Relaxed structures: Pmc21 AlInN2(010) [wurtzite (10-10)] on Pmn21 Cu2CdSiSe4(110)

4 cells of AlInN2(010) on 1 of Cu2CdSiSe4(110), with [100] along [001]; the film is strained by −0.3% and −2.4% in the plane and +1.1% along its normal. The learned potential PET-MAD placed the film on the substrate, for up to three pairs of terminations. DFT then relaxed up to 6 Å on each side of the interface, with the rest of the substrate held and the rest of the film rigid, and the same atoms of each slab alone.

The interface (32 Al, 10 Cd, 20 Cu, 32 In, 64 N, 40 Se and 10 Si atoms), relaxed in r2SCAN+rVV10:
208
Lattice="6.5564 0 0 0 10.4746 0 0 0 61.44" pbc="T T F"
Se 2.696 9.761 6.744
Se 5.617 1.955 7.27
Cd 0.272 10.16 7.551
Cu 3.415 1.249 7.802
Se 2.519 6.276 7.864
Si 3.228 8.334 8.447
Se 5.539 8.141 8.553
Cu 0.368 6.187 8.665
Se 2.194 2.754 9.117
Si 6.462 2.562 9.29
Se 5.543 4.615 9.668
Cu 3.094 4.921 9.712
Cu 6.549 9.295 10.413
Se 2.402 9.072 10.485
Cd 3.235 1.104 10.93
Se 5.897 1.081 10.959
Cd 6.533 5.529 11.948
Se 2.626 5.514 11.965
Cu 3.278 7.798 12.347
Se 5.665 8.023 12.369
Cu 0 1.911 13.114
Se 2.387 1.969 13.332
Si 3.226 4.082 13.654
Se 5.519 3.952 13.807
Se 2.24 8.815 14.249
Si 6.504 8.686 14.401
Se 5.665 0.325 14.723
Cu 3.278 0.382 14.941
Se 2.387 4.745 15.687
Cu 0 4.97 15.708
Cd 3.255 7.239 16.107
Se 5.904 7.253 16.09
Se 2.626 1.133 17.132
Cd 6.533 1.147 17.115
Cu 3.278 3.417 17.514
Se 5.665 3.642 17.536
Cu 0 8.004 18.281
Se 2.387 8.062 18.499
Si 3.226 10.175 18.821
Se 5.519 10.046 18.974
Se 2.24 4.434 19.415
Si 6.504 4.304 19.568
Se 5.665 6.418 19.89
Cu 3.278 6.476 20.108
Se 2.387 0.363 20.854
Cu 0 0.588 20.875
Cd 3.255 2.858 21.274
Se 5.904 2.872 21.258
Se 2.626 7.226 22.299
Cd 6.533 7.24 22.282
Cu 3.278 9.51 22.681
Se 5.665 9.735 22.703
Cu 0 3.622 23.448
Se 2.387 3.68 23.666
Si 3.226 5.793 23.988
Se 5.519 5.664 24.141
Se 2.24 0.052 24.582
Si 6.504 10.398 24.735
Se 5.665 2.036 25.057
Cu 3.278 2.094 25.275
Se 2.387 6.456 26.02
Cu 0 6.681 26.042
Cd 3.339 8.889 26.284
Se 5.944 8.999 26.451
Cd 6.511 2.717 27.524
Se 2.619 2.8 27.504
Se 5.662 5.276 27.744
Cu 3.257 5.158 27.917
Se 2.367 9.626 28.616
Cu 6.517 9.876 28.628
Si 3.191 1.225 29.088
Se 5.444 1.378 29.6
Si 6.412 6.207 29.69
Cu 3.491 7.92 29.798
Se 2.195 5.975 29.933
Se 5.749 8.269 30.211
Se 1.97 1.604 30.969
Se 5.576 4.908 31.343
Cd 2.873 4.014 31.622
Cu 5.999 2.537 31.75
In 2.803 1.036 33.54
In 6.062 6.414 33.538
In 6.077 0.735 33.606
N 2.803 8.392 33.644
N 6.078 2.928 33.653
N 2.816 3.197 33.664
In 2.803 6.35 33.747
N 6.079 8.507 33.713
Al 1.13 3.588 34.466
Al 4.479 3.59 34.492
Al 1.194 8.847 34.486
Al 4.408 8.843 34.489
N 1.095 5.466 34.621
N 1.232 0.236 34.68
N 4.364 0.233 34.68
N 4.492 5.467 34.657
N 1.162 2.87 36.207
N 4.44 2.865 36.224
N 1.166 8.083 36.23
N 4.433 8.087 36.237
Al 1.169 1.015 36.38
Al 4.428 1.013 36.385
Al 1.14 6.23 36.374
Al 4.451 6.232 36.387
N 6.078 0.523 37.235
N 2.793 5.75 37.235
N 2.798 0.524 37.259
In 2.799 3.595 37.333
In 6.082 3.581 37.342
N 6.078 5.739 37.257
In 2.797 8.827 37.337
In 6.08 8.827 37.325
In 2.799 0.976 39.359
In 6.077 0.976 39.359
In 2.799 6.214 39.359
In 6.077 6.214 39.359
N 2.798 3.138 39.454
N 6.077 3.138 39.454
N 2.798 8.376 39.454
N 6.077 8.376 39.454
Al 1.159 3.627 40.333
Al 4.437 3.627 40.333
Al 1.159 8.864 40.333
Al 4.437 8.864 40.333
N 1.16 0.253 40.484
N 4.438 0.253 40.484
N 1.16 5.49 40.484
N 4.438 5.49 40.484
N 1.16 2.872 42.042
N 4.438 2.872 42.042
N 1.16 8.11 42.042
N 4.438 8.11 42.042
Al 1.16 1.01 42.192
Al 4.438 1.01 42.192
Al 1.16 6.247 42.192
Al 4.438 6.247 42.192
N 2.799 0.521 43.071
N 6.077 0.521 43.071
N 2.799 5.758 43.071
N 6.077 5.758 43.071
In 2.798 3.596 43.168
In 6.077 3.596 43.168
In 2.798 8.833 43.168
In 6.077 8.833 43.168
In 2.799 0.976 45.188
In 6.077 0.976 45.188
In 2.799 6.214 45.188
In 6.077 6.214 45.188
N 2.798 3.138 45.283
N 6.077 3.138 45.283
N 2.798 8.376 45.283
N 6.077 8.376 45.283
Al 1.159 3.627 46.161
Al 4.437 3.627 46.161
Al 1.159 8.864 46.161
Al 4.437 8.864 46.161
N 1.16 0.253 46.312
N 4.438 0.253 46.312
N 1.16 5.49 46.312
N 4.438 5.49 46.312
N 1.16 2.872 47.87
N 4.438 2.872 47.87
N 1.16 8.11 47.87
N 4.438 8.11 47.87
Al 1.16 1.01 48.02
Al 4.438 1.01 48.02
Al 1.16 6.247 48.02
Al 4.438 6.247 48.02
N 2.799 0.521 48.899
N 6.077 0.521 48.899
N 2.799 5.758 48.899
N 6.077 5.758 48.899
In 2.798 3.596 48.996
In 6.077 3.596 48.996
In 2.798 8.833 48.996
In 6.077 8.833 48.996
In 2.8 0.963 51.017
In 6.078 0.963 51.017
In 2.8 6.2 51.017
In 6.078 6.2 51.017
N 2.8 3.128 51.094
N 6.079 3.128 51.094
N 2.8 8.365 51.094
N 6.079 8.365 51.094
Al 1.161 3.624 51.932
Al 4.439 3.624 51.932
Al 1.161 8.861 51.932
Al 4.439 8.861 51.932
N 1.161 0.238 52.136
N 4.439 0.238 52.136
N 1.161 5.476 52.136
N 4.439 5.476 52.136
N 1.16 2.848 53.667
N 4.439 2.848 53.667
N 1.16 8.085 53.667
N 4.439 8.085 53.667
Al 1.163 0.991 53.905
Al 4.441 0.991 53.905
Al 1.163 6.228 53.905
Al 4.441 6.228 53.905
In 2.799 3.746 54.603
In 6.077 3.746 54.603
In 2.799 8.983 54.603
In 6.077 8.983 54.603
N 2.802 0.55 54.719
N 6.08 0.55 54.719
N 2.802 5.787 54.719
N 6.08 5.787 54.719

The strained slab of Pmc21 AlInN2(010) [wurtzite (10-10)] alone (32 Al, 32 In and 64 N atoms), relaxed in r2SCAN+rVV10:
128
Lattice="6.5564 0 0 0 10.4746 0 0 0 34.56" pbc="T T F"
N 2.801 3.172 6.737
N 6.08 3.172 6.737
N 2.801 8.409 6.737
N 6.08 8.409 6.737
In 2.801 1.126 6.835
In 6.08 1.125 6.835
In 2.801 6.363 6.835
In 6.08 6.363 6.835
Al 1.162 3.612 7.536
Al 4.441 3.612 7.536
Al 1.162 8.849 7.536
Al 4.44 8.849 7.536
N 1.162 0.23 7.78
N 4.44 0.23 7.78
N 1.162 5.468 7.78
N 4.441 5.468 7.78
N 1.162 2.858 9.311
N 4.441 2.858 9.311
N 1.162 8.095 9.311
N 4.441 8.095 9.311
Al 1.162 1.008 9.511
Al 4.44 1.008 9.511
Al 1.162 6.245 9.511
Al 4.441 6.245 9.511
N 2.801 0.513 10.356
N 6.08 0.513 10.356
In 2.801 3.583 10.427
In 6.08 3.583 10.427
N 2.801 5.751 10.356
N 6.08 5.751 10.356
In 2.801 8.821 10.427
In 6.08 8.821 10.427
In 2.801 0.979 12.463
In 6.079 0.979 12.463
In 2.801 6.216 12.463
In 6.079 6.216 12.463
N 2.8 3.141 12.558
N 6.079 3.141 12.558
N 2.8 8.378 12.558
N 6.079 8.378 12.558
Al 1.161 3.629 13.437
Al 4.439 3.629 13.437
Al 1.161 8.866 13.437
Al 4.439 8.866 13.437
N 1.162 0.255 13.588
N 4.44 0.255 13.588
N 1.162 5.492 13.588
N 4.44 5.492 13.588
N 1.162 2.875 15.145
N 4.44 2.875 15.145
N 1.162 8.112 15.145
N 4.44 8.112 15.145
Al 1.162 1.012 15.295
Al 4.44 1.012 15.295
Al 1.162 6.249 15.295
Al 4.44 6.249 15.295
N 2.801 0.523 16.174
N 6.079 0.523 16.174
N 2.801 5.76 16.174
N 6.079 5.76 16.174
In 2.801 3.598 16.271
In 6.079 3.598 16.271
In 2.801 8.836 16.271
In 6.079 8.836 16.271
In 2.801 0.979 18.291
In 6.079 0.979 18.291
In 2.801 6.216 18.291
In 6.079 6.216 18.291
N 2.8 3.141 18.386
N 6.079 3.141 18.386
N 2.8 8.378 18.386
N 6.079 8.378 18.386
Al 1.161 3.629 19.265
Al 4.439 3.629 19.265
Al 1.161 8.866 19.265
Al 4.439 8.866 19.265
N 1.162 0.255 19.416
N 4.44 0.255 19.416
N 1.162 5.492 19.416
N 4.44 5.492 19.416
N 1.162 2.875 20.974
N 4.44 2.875 20.974
N 1.162 8.112 20.974
N 4.44 8.112 20.974
Al 1.162 1.012 21.123
Al 4.44 1.012 21.123
Al 1.162 6.249 21.123
Al 4.44 6.249 21.123
N 2.801 0.523 22.003
N 6.079 0.523 22.003
N 2.801 5.76 22.003
N 6.079 5.76 22.003
In 2.801 3.598 22.099
In 6.079 3.598 22.099
In 2.801 8.836 22.099
In 6.079 8.836 22.099
In 2.802 0.965 24.121
In 6.08 0.965 24.121
In 2.802 6.202 24.121
In 6.08 6.202 24.121
N 2.803 3.13 24.198
N 6.081 3.13 24.198
N 2.803 8.368 24.198
N 6.081 8.368 24.198
Al 1.163 3.626 25.035
Al 4.442 3.626 25.035
Al 1.163 8.864 25.035
Al 4.442 8.864 25.035
N 1.163 0.241 25.24
N 4.441 0.241 25.24
N 1.163 5.478 25.24
N 4.441 5.478 25.24
N 1.163 2.85 26.77
N 4.441 2.85 26.77
N 1.163 8.088 26.77
N 4.441 8.088 26.77
Al 1.165 0.993 27.008
Al 4.443 0.993 27.008
Al 1.165 6.231 27.008
Al 4.443 6.231 27.008
In 2.801 3.748 27.706
In 6.079 3.748 27.706
In 2.801 8.986 27.706
In 6.079 8.986 27.706
N 2.804 0.552 27.823
N 6.082 0.552 27.823
N 2.804 5.79 27.823
N 6.082 5.79 27.823
